Relaxed surfaces of RbBa4Nb11O22 (P4/mmm)

Miller indices refer to the conventional cell with roughly a = 4.1 Å, c = 30.9 Å. A slab's termination, or an adsorbate's site, needn't be the most stable one. Unless it was free, the lattice is the bulk crystal's, which may come from another functional.

A (100) slab (12 Ba, 33 Nb, 66 O and 3 Rb atoms), relaxed in r2SCAN with the first 38 atoms held:
114
Lattice="4.1278 0 0 0 31.6539 0 0 0 26.2194" pbc="T T F"
O 0 0 12.078
Ba 2.064 2.068 12.078
O 0 4.039 12.078
Nb 0 6.174 12.078
O 2.064 6.168 12.078
O 0 8.281 12.078
Ba 2.064 10.527 12.078
O 0 12.335 12.078
Rb 2.064 15.827 12.078
O 0 19.319 12.078
Ba 2.064 21.127 12.078
O 0 23.373 12.078
Nb 0 25.48 12.078
O 2.064 25.486 12.078
O 0 27.615 12.078
Ba 2.064 29.586 12.078
Nb 0 0 14.142
O 2.064 0 14.142
O 0 1.986 14.142
O 2.064 4.039 14.142
Nb 0 4.159 14.142
Nb 2.064 6.174 14.142
Nb 0 8.305 14.142
O 2.064 8.281 14.142
O 0 10.276 14.142
O 2.064 12.335 14.142
Nb 0 12.648 14.142
O 0 14.393 14.142
O 0 17.261 14.142
Nb 0 19.005 14.142
O 2.064 19.319 14.142
O 0 21.378 14.142
Nb 0 23.349 14.142
O 2.064 23.373 14.142
Nb 2.064 25.48 14.142
Nb 0 27.495 14.142
O 2.064 27.615 14.142
O 0 29.668 14.142
O 0 3.952 7.91
O 2.064 6.08 7.865
O 2.064 25.574 7.865
O 0 27.702 7.91
O 0 0 8.009
Ba 2.064 2.186 8.014
Nb 0 6.05 8.006
O 0 8.164 8.001
O 0 23.49 8.001
Nb 0 25.604 8.006
Ba 2.064 29.468 8.014
Ba 2.064 10.592 8.129
Ba 2.064 21.062 8.129
O 0 12.162 8.199
O 0 19.492 8.199
Rb 2.064 15.827 8.667
Nb 0 0 9.928
Nb 2.064 6.15 9.921
Nb 0 8.295 9.927
Nb 0 23.359 9.927
Nb 2.064 25.504 9.921
O 2.064 0 9.979
O 0 1.981 9.98
O 2.064 4.006 10.02
Nb 0 4.167 9.96
O 2.064 8.263 10.004
Nb 0 12.67 10.044
O 0 14.44 9.989
O 0 17.213 9.989
Nb 0 18.984 10.044
O 2.064 23.391 10.004
Nb 0 27.487 9.96
O 2.064 27.648 10.02
O 0 29.673 9.98
O 0 10.225 10.061
O 2.064 12.332 10.091
O 2.064 19.322 10.091
O 0 21.429 10.061
Ba 2.064 10.431 16.091
Ba 2.064 21.223 16.091
O 0 0 16.184
O 0 12.291 16.172
O 0 19.363 16.172
Ba 2.064 2.104 16.285
O 0 4.033 16.274
Nb 0 6.159 16.346
O 2.064 6.158 16.291
O 0 8.28 16.303
O 0 23.374 16.303
Nb 0 25.495 16.346
O 2.064 25.496 16.291
O 0 27.621 16.274
Ba 2.064 29.549 16.285
Nb 0 0 18.098
O 2.064 0 18.143
O 2.064 12.118 18.09
Nb 0 12.286 18.085
Nb 0 19.368 18.085
O 2.064 19.536 18.09
O 0 1.951 18.23
O 0 29.703 18.23
Nb 0 4.119 18.286
Nb 2.064 6.125 18.316
Nb 0 8.263 18.279
O 0 10.231 18.312
O 0 21.423 18.312
Nb 0 23.391 18.279
Nb 2.064 25.529 18.316
Nb 0 27.535 18.286
O 2.064 4.033 18.538
O 2.064 27.621 18.538
O 2.064 8.167 18.646
O 2.064 23.487 18.646
Rb 2.064 15.827 18.674
O 0 13.828 18.944
O 0 17.826 18.944

A (101) slab (12 Ba, 33 Nb, 66 O and 3 Rb atoms), relaxed in r2SCAN with the first 49 atoms held:
114
Lattice="4.1278 0 0 0 31.9219 0 0 0 29.589" pbc="T T F"
Ba 2.064 20.149 12.277
Nb 2.064 5.054 12.39
O 0 22.376 12.567
O 2.064 7.144 12.662
Nb 0 7.168 12.666
Nb 0 24.466 12.84
O 2.064 24.471 12.841
O 0 9.122 12.92
O 0 26.582 13.116
O 2.064 11.164 13.187
Nb 0 11.475 13.227
Ba 2.064 28.537 13.371
O 0 13.205 13.453
O 0 30.588 13.638
O 0 16.049 13.824
Ba 2.064 0.716 13.906
Nb 0 17.778 14.049
O 2.064 18.089 14.09
O 0 2.671 14.16
Nb 0 4.788 14.436
O 2.064 4.782 14.436
O 0 20.131 14.356
Nb 0 22.085 14.611
O 2.064 22.109 14.614
O 0 6.877 14.709
Nb 2.064 24.199 14.886
Ba 2.064 9.104 14.999
Nb 0 26.197 15.147
O 0 10.897 15.233
O 2.064 26.316 15.162
O 0 28.351 15.428
Rb 2.064 14.36 15.685
Nb 0 30.321 15.685
O 2.064 30.321 15.685
O 0 0.368 15.942
O 0 17.822 16.136
O 2.064 2.404 16.207
Nb 0 2.523 16.223
Ba 2.064 19.615 16.37
Nb 2.064 4.521 16.483
O 0 21.842 16.66
Nb 0 6.634 16.759
O 2.064 6.61 16.756
Nb 0 23.932 16.933
O 2.064 23.938 16.934
O 0 8.588 17.013
O 0 26.049 17.209
O 2.064 10.631 17.28
Nb 0 10.941 17.32
O 0 18.636 8.41
Ba 2.064 20.149 8.425
O 0 23.06 8.561
O 2.064 25.123 8.684
Nb 0 25.149 8.827
O 0 27.219 8.997
Ba 2.064 28.952 9.329
O 0 31.117 9.607
Ba 2.064 1.384 9.896
O 0 3.14 10.031
O 0 16.176 10.148
Nb 0 17.924 10.167
O 2.064 5.236 10.317
O 2.064 18.348 10.275
O 0 20.668 10.29
Nb 0 5.2 10.433
Nb 0 22.582 10.392
O 2.064 22.65 10.513
O 0 7.24 10.714
Nb 2.064 24.77 10.707
Ba 2.064 9.707 11.047
Nb 0 26.732 11.015
O 2.064 26.886 11.082
O 0 11.242 11.333
O 0 28.9 11.308
Nb 0 30.871 11.506
O 2.064 30.864 11.56
O 0 0.906 11.816
Rb 2.064 14.843 11.856
O 2.064 2.91 12.137
Nb 0 3.073 12.095
O 0 18.369 12.18
Ba 2.064 27.956 17.528
O 0 12.683 17.618
O 0 30.052 17.708
O 2.064 17.661 18.023
Ba 2.064 0.199 18.085
Nb 0 17.583 18.081
O 0 2.119 18.321
O 0 19.553 18.504
O 2.064 4.233 18.615
Nb 0 21.605 18.626
Nb 0 4.217 18.667
O 0 6.324 18.875
O 0 16.003 18.902
O 2.064 21.587 18.934
Nb 2.064 23.668 18.935
Ba 2.064 8.453 19.028
O 0 10.294 19.243
Nb 0 25.667 19.19
O 2.064 25.71 19.432
O 0 27.833 19.458
Nb 0 29.79 19.605
Rb 2.064 13.849 19.714
O 2.064 29.785 19.652
O 0 31.712 19.988
Nb 0 1.946 20.325
O 2.064 1.83 20.562
Nb 2.064 3.933 20.62
Nb 0 6.115 20.844
O 0 8.042 21.018
Nb 0 10.306 21.126
O 2.064 5.944 21.162
O 2.064 10.037 21.252
O 0 12.006 21.516

A (101) slab (20 Ba, 55 Nb, 110 O and 5 Rb atoms), relaxed in r2SCAN with the first 49 atoms held:
190
Lattice="4.1278 0 0 0 31.9219 0 0 0 37.7752" pbc="T T F"
Ba 2.064 19.615 16.37
Nb 2.064 4.521 16.483
O 0 21.842 16.66
Nb 0 6.634 16.759
O 2.064 6.61 16.756
Nb 0 23.932 16.933
O 2.064 23.938 16.934
O 0 8.588 17.013
O 0 26.049 17.209
O 2.064 10.631 17.28
Nb 0 10.941 17.32
O 0 12.671 17.546
Ba 2.064 28.003 17.464
O 0 30.054 17.731
O 0 15.515 17.917
Ba 2.064 0.182 17.999
Nb 0 17.245 18.142
O 2.064 17.555 18.183
O 0 2.137 18.254
O 0 19.598 18.449
O 2.064 4.248 18.529
Nb 0 4.254 18.53
Nb 0 21.551 18.704
O 2.064 21.575 18.707
O 0 6.343 18.802
Nb 2.064 23.665 18.98
Ba 2.064 8.571 19.093
Nb 0 25.663 19.24
O 0 10.364 19.326
O 2.064 25.782 19.256
O 0 27.818 19.521
Rb 2.064 13.826 19.778
Nb 0 29.787 19.778
O 2.064 29.787 19.778
O 0 31.756 20.035
O 0 17.288 20.229
O 2.064 1.87 20.3
Nb 0 1.989 20.316
Ba 2.064 19.081 20.463
Nb 2.064 3.987 20.576
O 2.064 6.076 20.849
O 0 21.309 20.754
Nb 0 6.101 20.852
Nb 0 23.398 21.026
O 2.064 23.404 21.027
O 0 8.054 21.107
O 0 25.515 21.302
O 2.064 10.097 21.373
Nb 0 10.407 21.413
O 0 18.522 8.535
Ba 2.064 20.006 8.507
O 0 23.056 8.574
O 2.064 25.116 8.643
Nb 0 25.147 8.794
O 0 27.21 8.965
Ba 2.064 28.965 9.306
O 0 31.11 9.578
Ba 2.064 1.337 9.866
O 0 3.116 9.995
O 2.064 5.231 10.228
O 0 16.09 10.309
Nb 0 17.838 10.31
O 0 20.633 10.342
Nb 0 5.169 10.363
O 2.064 18.274 10.403
Nb 0 22.535 10.385
O 2.064 22.64 10.488
O 0 7.265 10.667
Nb 2.064 24.774 10.667
Nb 0 26.731 10.984
O 2.064 26.889 11.047
Ba 2.064 9.756 11.14
O 0 28.895 11.286
O 0 11.251 11.466
Nb 0 30.862 11.493
O 2.064 30.857 11.532
O 0 0.894 11.795
O 2.064 2.889 12.093
Nb 0 3.06 12.061
Rb 2.064 14.886 12.07
Nb 2.064 5.027 12.274
O 0 18.314 12.296
Ba 2.064 20.109 12.414
O 2.064 7.118 12.641
Nb 0 7.181 12.577
O 0 22.393 12.558
Nb 0 24.467 12.787
O 2.064 24.463 12.778
O 0 9.046 13.007
O 0 26.584 13.089
O 2.064 11.13 13.365
Nb 0 11.5 13.351
Ba 2.064 28.527 13.358
O 0 13.242 13.582
O 0 30.587 13.611
Ba 2.064 0.718 13.899
O 0 15.978 14.015
O 0 2.653 14.142
Nb 0 17.714 14.189
O 2.064 18.023 14.232
Nb 0 4.772 14.412
O 2.064 4.778 14.4
O 0 20.141 14.409
Nb 0 22.112 14.596
O 2.064 22.115 14.602
O 0 6.828 14.716
Nb 2.064 24.201 14.85
Ba 2.064 9.045 15.065
Nb 0 26.182 15.12
O 2.064 26.314 15.139
O 0 10.828 15.331
O 0 28.351 15.422
Nb 0 30.318 15.662
O 2.064 30.318 15.664
Rb 2.064 14.242 15.826
O 0 0.359 15.938
O 2.064 2.403 16.198
Nb 0 2.531 16.207
O 0 17.847 16.228
Ba 2.064 27.443 21.57
O 0 12.136 21.705
O 0 29.524 21.816
O 0 14.939 21.866
Nb 0 16.675 22.115
Ba 2.064 31.6 22.122
O 2.064 16.974 22.197
O 0 1.601 22.388
O 0 19.061 22.535
Nb 0 3.703 22.67
O 2.064 3.701 22.657
Nb 0 21.08 22.783
O 0 5.804 22.913
O 2.064 21.046 22.858
Ba 2.064 7.949 23.14
Nb 2.064 23.131 23.089
O 0 9.793 23.341
Nb 0 25.108 23.352
O 2.064 25.225 23.408
Rb 2.064 13.276 23.507
O 0 27.28 23.619
Nb 0 29.258 23.835
O 2.064 29.256 23.849
O 0 31.222 24.147
O 0 16.656 24.176
Ba 2.064 18.634 24.382
O 2.064 1.34 24.496
Nb 0 1.465 24.466
Nb 2.064 3.449 24.717
Nb 0 5.514 24.933
O 0 20.756 24.929
O 2.064 5.529 25.019
O 0 7.543 25.15
O 2.064 22.855 25.22
O 2.064 9.664 25.324
Nb 0 9.969 25.283
Nb 0 22.843 25.281
O 0 11.72 25.492
O 0 24.956 25.495
Ba 2.064 26.891 25.723
O 0 28.987 25.884
Nb 0 16.527 26.124
O 2.064 16.632 26.06
Ba 2.064 31.054 26.282
O 0 1.06 26.572
O 0 18.479 26.594
Nb 0 3.158 26.905
O 2.064 3.183 26.854
Nb 0 20.49 26.873
O 0 14.981 27.003
O 0 5.269 27.056
Ba 2.064 7.495 27.084
O 2.064 20.502 27.242
Nb 2.064 22.583 27.227
O 0 9.371 27.273
Nb 0 24.607 27.467
Rb 2.064 12.934 27.674
O 2.064 24.629 27.746
O 0 26.783 27.675
Nb 0 28.738 27.783
O 2.064 28.733 27.827
O 0 30.657 28.191
Nb 0 0.899 28.566
O 2.064 0.802 28.822
Nb 2.064 2.915 28.861
Nb 0 5.163 29.013
O 0 7.076 29.118
Nb 0 9.394 29.143
O 2.064 4.954 29.328
O 2.064 9.106 29.289
O 0 11.09 29.532

A (101) slab (12 Ba, 33 Nb, 66 O and 3 Rb atoms), relaxed in r2SCAN with the first 41 atoms held:
114
Lattice="4.1278 0 0 0 31.9219 0 0 0 27.9939" pbc="T T F"
Ba 2.064 29.071 11.776
O 0 13.738 11.858
O 0 31.121 12.043
O 0 16.582 12.229
Ba 2.064 1.25 12.31
Nb 0 18.312 12.454
O 2.064 18.623 12.495
O 0 3.204 12.565
Nb 0 5.321 12.841
O 2.064 5.315 12.841
O 0 20.665 12.761
Nb 0 22.619 13.016
O 2.064 22.643 13.019
O 0 7.411 13.114
Nb 2.064 24.732 13.291
Ba 2.064 9.638 13.404
O 0 11.431 13.638
Nb 0 26.73 13.552
O 2.064 26.849 13.567
O 0 28.885 13.833
Rb 2.064 14.893 14.09
Nb 0 30.854 14.09
O 2.064 30.854 14.09
O 0 0.902 14.346
O 0 18.356 14.541
O 2.064 2.938 14.612
Nb 0 3.057 14.627
Ba 2.064 20.149 14.775
Nb 2.064 5.054 14.888
O 0 22.376 15.065
O 2.064 7.144 15.16
Nb 0 7.168 15.164
Nb 0 24.466 15.338
O 2.064 24.471 15.339
O 0 9.122 15.418
O 0 26.582 15.614
O 2.064 11.164 15.685
Nb 0 11.475 15.725
Ba 2.064 28.537 15.869
O 0 13.205 15.951
O 0 30.588 16.136
O 0 31.86 8.104
O 0 17.257 8.214
Ba 2.064 1.71 8.286
O 0 3.654 8.437
O 2.064 19.214 8.522
Nb 0 18.947 8.639
O 2.064 23.286 8.607
O 2.064 5.76 8.66
O 0 21.195 8.748
Nb 0 5.664 8.78
Nb 0 23.126 8.926
O 0 7.801 9.077
Nb 2.064 25.294 9.16
O 2.064 27.392 9.223
Ba 2.064 10.212 9.444
Nb 0 27.284 9.472
O 0 11.732 9.744
O 0 29.376 9.834
Nb 0 31.319 9.844
O 2.064 31.412 10.054
O 0 1.43 10.313
Rb 2.064 15.52 10.326
O 2.064 3.43 10.533
Nb 0 3.556 10.482
O 0 18.928 10.524
Nb 2.064 5.549 10.695
Ba 2.064 20.794 10.745
O 0 22.905 10.895
Nb 0 7.715 10.979
O 2.064 7.651 11.056
Nb 0 25.009 11.113
O 2.064 24.999 11.163
O 0 9.593 11.377
O 0 27.1 11.459
O 2.064 11.633 11.646
Nb 0 11.994 11.631
O 0 15.954 16.359
Ba 2.064 0.775 16.457
Nb 0 17.714 16.531
O 2.064 18.082 16.501
O 0 2.666 16.734
O 0 20.18 16.812
O 2.064 4.78 17.019
Nb 0 4.769 17.077
O 2.064 22.123 17.113
Nb 0 22.072 17.187
O 0 6.871 17.287
Ba 2.064 8.992 17.433
Nb 2.064 24.203 17.472
O 0 10.864 17.659
Nb 0 26.179 17.717
O 2.064 26.351 17.667
Rb 2.064 14.222 17.873
Nb 0 30.429 18.084
O 0 28.4 18.192
O 2.064 30.292 18.169
O 0 0.372 18.425
O 0 18.007 18.404
Ba 2.064 19.543 18.69
Nb 0 2.54 18.758
O 2.064 2.397 18.996
Nb 2.064 4.496 19.024
O 0 21.939 19.122
Nb 0 6.648 19.256
O 0 8.585 19.42
Nb 0 24.011 19.377
Nb 0 10.825 19.544
O 2.064 23.991 19.516
O 2.064 6.493 19.597
O 2.064 10.56 19.658
O 0 26.084 19.769
Ba 2.064 27.758 19.894
O 0 12.508 19.995
